Relaxed surfaces of WZr15N16O9 (R3)

Miller indices refer to the conventional cell with roughly a = 14.3 Å, c = 8.8 Å. A slab's termination, or an adsorbate's site, needn't be the most stable one. Unless it was free, the lattice is the bulk crystal's, which may come from another functional.

A (0001) slab (64 N, 36 O, 4 W and 60 Zr atoms), relaxed in r2SCAN with the first 76 atoms held:
164
Lattice="14.3496 0 0 7.1748 12.4271 0 0 0 25.6108" pbc="T T F"
O 7.517 0.083 10.586
O 3.488 5.876 10.586
O 10.52 6.468 10.586
N 16.295 3.373 10.711
N 9.123 9.056 10.711
N 17.631 12.425 10.711
O 14.724 6.029 10.78
O 12.209 9.088 10.78
O 16.116 9.737 10.78
W 7.175 4.142 10.892
Zr 5.656 1.148 11.17
Zr 10.527 4.325 11.17
Zr 5.341 6.955 11.17
Zr 12.799 6.991 11.199
Zr 16.245 7.588 11.199
Zr 14.005 10.275 11.199
Zr 12.331 0.832 11.426
Zr 1.729 1.332 11.426
Zr 14.342 4.034 11.391
Zr 7.464 10.263 11.426
Zr 10.672 10.417 11.391
Zr 18.035 10.404 11.391
Zr 8.972 1.322 11.562
Zr 3.833 3.996 11.562
Zr 8.719 7.109 11.562
N 14.35 8.285 11.83
N 14.108 1.982 11.895
N 19.929 11.227 11.895
N 9.012 11.645 11.895
N 12.446 4.943 11.98
N 18.195 8.307 11.98
N 12.408 11.604 11.98
O 3.853 1.811 12.124
O 10.855 2.431 12.124
O 6.817 8.185 12.124
N 7.1 2.295 12.277
N 8.812 5.002 12.277
N 5.612 5.13 12.277
N 16.008 7.225 13.334
N 12.603 7.378 13.334
N 14.438 10.25 13.334
O 14.691 4.225 13.503
O 10.663 10.018 13.503
O 17.694 10.611 13.503
N 9.123 0.771 13.628
N 3.281 4.14 13.628
N 9.12 7.515 13.628
O 12.209 0.804 13.697
O 1.766 1.452 13.697
O 7.549 10.171 13.697
W 14.35 8.285 13.809
Zr 14.005 1.99 14.116
Zr 12.831 5.29 14.087
Zr 17.702 8.467 14.087
Zr 12.516 11.097 14.087
Zr 19.973 11.134 14.116
Zr 9.07 11.731 14.116
Zr 7.464 1.979 14.343
Zr 3.685 2.119 14.308
Zr 10.672 2.132 14.308
Zr 5.157 4.974 14.343
Zr 8.904 5.474 14.343
Zr 7.167 8.176 14.308
Zr 16.147 5.464 14.479
Zr 11.008 8.138 14.479
Zr 15.893 11.252 14.479
N 0 0 14.747
N 5.579 2.942 14.812
N 9.012 3.361 14.812
N 6.933 6.124 14.812
N 3.846 0.022 14.897
N 12.408 3.32 14.897
N 5.271 9.086 14.897
O 11.028 5.953 15.041
O 18.03 6.573 15.041
O 13.992 12.327 15.041
N 14.318 1.8 7.384
N 19.981 11.499 7.384
N 8.75 11.554 7.384
O 7.439 1.891 7.732
O 5.093 5.039 7.732
O 8.993 5.497 7.732
O 10.655 1.823 7.778
O 3.426 2.288 7.778
O 7.444 8.316 7.778
N 16.269 4.947 7.912
N 10.499 8.292 7.912
N 16.281 11.616 7.912
W 0 0 8.034
Zr 3.18 0.267 8.322
Zr 12.529 2.62 8.322
Zr 5.559 2.83 8.347
Zr 9.119 3.399 8.347
Zr 6.847 6.198 8.347
Zr 5.816 9.54 8.322
Zr 7.287 0 8.545
Zr 3.531 6.116 8.545
Zr 10.706 6.311 8.545
Zr 15.892 2.986 8.556
Zr 8.99 9.598 8.556
Zr 18.167 12.27 8.556
Zr 14.729 6.057 8.709
Zr 12.231 9.07 8.709
Zr 16.089 9.727 8.709
N 7.175 4.142 8.921
N 12.811 7.036 8.858
N 16.2 7.576 8.858
N 14.038 10.242 8.858
N 5.279 0.765 9.036
N 11.048 4.189 9.036
N 5.198 7.473 9.036
O 13.983 3.965 9.194
O 18.274 10.128 9.194
O 10.792 10.762 9.194
N 1.619 0.884 9.379
N 12.774 0.96 9.379
N 7.131 10.583 9.379
N 8.856 3.09 10.369
N 5.423 3.212 10.369
N 7.245 6.125 10.369
N 14.262 6.465 15.152
N 15.97 9.118 15.152
N 12.817 9.271 15.152
N 14.516 2.359 16.047
N 9.134 11.104 16.047
N 19.399 11.392 16.047
O 10.664 1.725 16.371
O 3.337 2.329 16.371
O 7.523 8.373 16.371
N 16.341 4.935 16.493
N 10.453 8.235 16.493
N 16.255 11.684 16.493
O 7.616 1.889 16.562
O 5.003 4.887 16.562
O 8.906 5.651 16.562
W 0 0 16.938
Zr 3.423 0.117 17.023
Zr 5.729 2.84 17.007
Zr 12.537 2.906 17.023
Zr 9.025 3.541 17.007
Zr 6.77 6.046 17.007
Zr 5.565 9.404 17.023
Zr 10.974 6.179 17.117
Zr 17.861 6.414 17.117
Zr 14.214 12.261 17.117
Zr 15.786 2.986 17.269
Zr 14.583 6.165 17.254
Zr 12.397 9.143 17.254
Zr 16.069 9.546 17.254
Zr 9.042 9.69 17.269
Zr 18.22 12.179 17.269
N 5.337 0.875 17.681
N 10.923 4.185 17.681
N 12.721 7.13 17.711
N 5.264 7.367 17.681
N 16.164 7.452 17.711
N 14.163 10.272 17.711
N 1.534 0.763 17.776
N 12.922 0.946 17.776
N 7.175 4.142 17.846
N 7.069 10.717 17.776
O 14.105 4.19 17.937
O 18.018 10.12 17.937
O 10.926 10.544 17.937

A (40-41) slab (64 N, 36 O, 4 W and 60 Zr atoms), relaxed in r2SCAN with the first 74 atoms held:
164
Lattice="14.3101 0 0 7.1155 12.4157 0 0 0 25.8775" pbc="T T F"
N 7.107 0.271 10.698
N 16.279 9.433 10.669
N 11.017 6.105 10.774
N 19.752 9.602 10.845
O 5.535 2.794 10.861
N 14.034 6.326 10.863
N 10.904 12.41 10.94
N 12.467 9.116 10.984
O 8.827 9.568 11.012
Zr 16.045 11.489 11.114
Zr 10.6 8.141 11.23
Zr 14.054 1.929 11.285
W 14.666 8.498 11.331
Zr 12.705 11.237 11.252
Zr 8.892 11.69 11.318
Zr 10.729 1.967 11.44
Zr 9.255 4.965 11.51
Zr 7.041 8.339 11.453
Zr 3.581 2.067 11.6
Zr 19.469 11.616 11.596
Zr 7.409 2.173 11.701
Zr 5.351 4.885 11.687
Zr 12.623 4.982 11.701
Zr 15.837 5.315 11.693
Zr 17.946 8.607 11.676
O 8.694 7.08 11.876
N 3.348 4.188 11.995
O 5.43 7.012 11.964
N 16.191 7.364 12.026
O 1.629 1.339 12.126
N 14.387 3.837 12.248
N 7.304 4.335 12.247
N 14.528 10.335 12.17
O 17.601 10.632 12.443
O 9.127 1.028 12.522
N 12.453 1.176 12.495
O 10.841 3.808 12.488
N 10.775 8.367 13.379
N 9.015 11.272 13.446
O 12.311 11.387 13.355
N 14.109 8.09 13.535
N 9.144 5.299 13.596
N 7.087 8.552 13.626
N 3.882 1.97 13.702
N 6.899 2.192 13.79
N 12.617 5.467 13.773
O 19.825 11.075 13.789
N 5.332 4.982 13.912
O 16.001 5.433 13.94
N 18.079 8.276 13.868
Zr 8.91 7.354 14.041
Zr 3.464 4.006 14.157
Zr 5.57 7.102 14.18
Zr 16.067 7.555 14.246
Zr 14.034 10.21 14.213
W 7.53 4.364 14.258
Zr 2.12 0.83 14.438
Zr 14.216 4.205 14.38
Zr 10.709 10.248 14.368
Zr 12.334 7.481 14.524
Zr 17.872 10.348 14.527
Zr 5.488 0.848 14.629
Zr 12.526 0.75 14.614
Zr 8.702 1.18 14.621
Zr 10.811 4.472 14.604
Zr 7.389 10.454 14.629
O 15.869 2.945 14.804
N 10.523 0.053 14.923
O 12.605 2.878 14.892
N 9.056 3.229 14.954
N 7.393 6.201 15.098
O 15.919 9.62 15.054
N 0.169 0.2 15.175
N 14.368 12.118 15.176
N 1.619 1.001 7.591
N 3.563 4.156 7.565
O 5.317 7.169 7.588
N 16.175 7.194 7.712
N 14.228 4.31 7.802
N 7.04 4.021 7.851
N 12.664 0.791 7.997
N 18.11 10.319 7.958
N 5.368 1.218 8.087
O 8.892 1.289 8.051
N 10.872 4.079 8.091
O 12.585 6.928 8.119
N 6.887 10.663 8.11
Zr 15.997 3.224 8.19
Zr 3.546 6.099 8.306
Zr 17.804 12.262 8.325
Zr 12.777 2.976 8.385
W 0.173 0.127 8.525
Zr 5.166 3.304 8.538
Zr 8.924 3.374 8.473
Zr 6.777 6.021 8.538
Zr 7.053 0.222 8.626
Zr 16.483 9.065 8.631
Zr 3.484 0.475 8.722
Zr 10.794 6.078 8.731
Zr 14.577 6.254 8.665
Zr 5.437 9.115 8.674
Zr 12.512 8.947 8.9
Zr 8.637 9.54 8.896
O 12.745 11.004 8.939
O 15.768 11.234 8.936
N 10.424 8.331 9.031
N 9.156 11.46 9.221
O 8.782 5.498 9.335
N 14.548 2.157 9.385
N 7.233 8.008 9.371
N 14.439 8.481 9.388
O 3.159 2.316 9.553
O 16.237 5.141 9.605
N 5.256 5.299 9.626
O 18.037 7.95 9.578
N 10.8 0.1 10.409
O 12.29 3.117 10.462
N 9.024 2.978 10.569
N 21.242 12.209 10.635
O 10.425 6.509 15.41
O 9.13 9.308 15.499
N 12.444 9.457 15.46
O 10.86 12.064 15.454
N 16.21 7.146 16.337
O 5.185 7.309 16.306
N 6.997 3.944 16.394
N 3.532 4.263 16.35
N 2.134 1.199 16.506
N 14.278 4.363 16.581
N 18.206 10.301 16.597
N 5.589 1.289 16.701
O 12.674 6.906 16.702
N 6.909 10.507 16.75
N 12.23 0.911 16.875
N 11.003 4.136 16.879
O 8.783 1.334 17.015
Zr 12.739 2.931 17.001
Zr 8.885 3.449 17.01
Zr 17.648 12.259 16.982
Zr 16.043 3.211 17.085
W 0.592 0.233 17.158
Zr 6.917 6.092 17.214
Zr 14.177 12.283 17.195
Zr 16.321 9.136 17.319
Zr 5.082 3.404 17.355
Zr 10.653 6.371 17.367
Zr 14.693 6.406 17.428
Zr 5.474 9 17.423
Zr 3.729 0.34 17.522
Zr 12.538 9.069 17.503
Zr 3.559 6.137 17.564
Zr 8.687 9.47 17.554
O 15.853 11.17 17.795
O 8.845 5.451 17.861
O 12.557 11.176 17.891
N 14.482 1.845 18.012
N 7.237 8.084 18.041
N 10.606 8.339 17.962
N 14.473 8.432 18.086
N 9.026 11.579 18.098
O 3.635 2.212 18.345
N 5.299 5.258 18.261
O 17.915 8.209 18.306
O 16.183 5.31 18.376
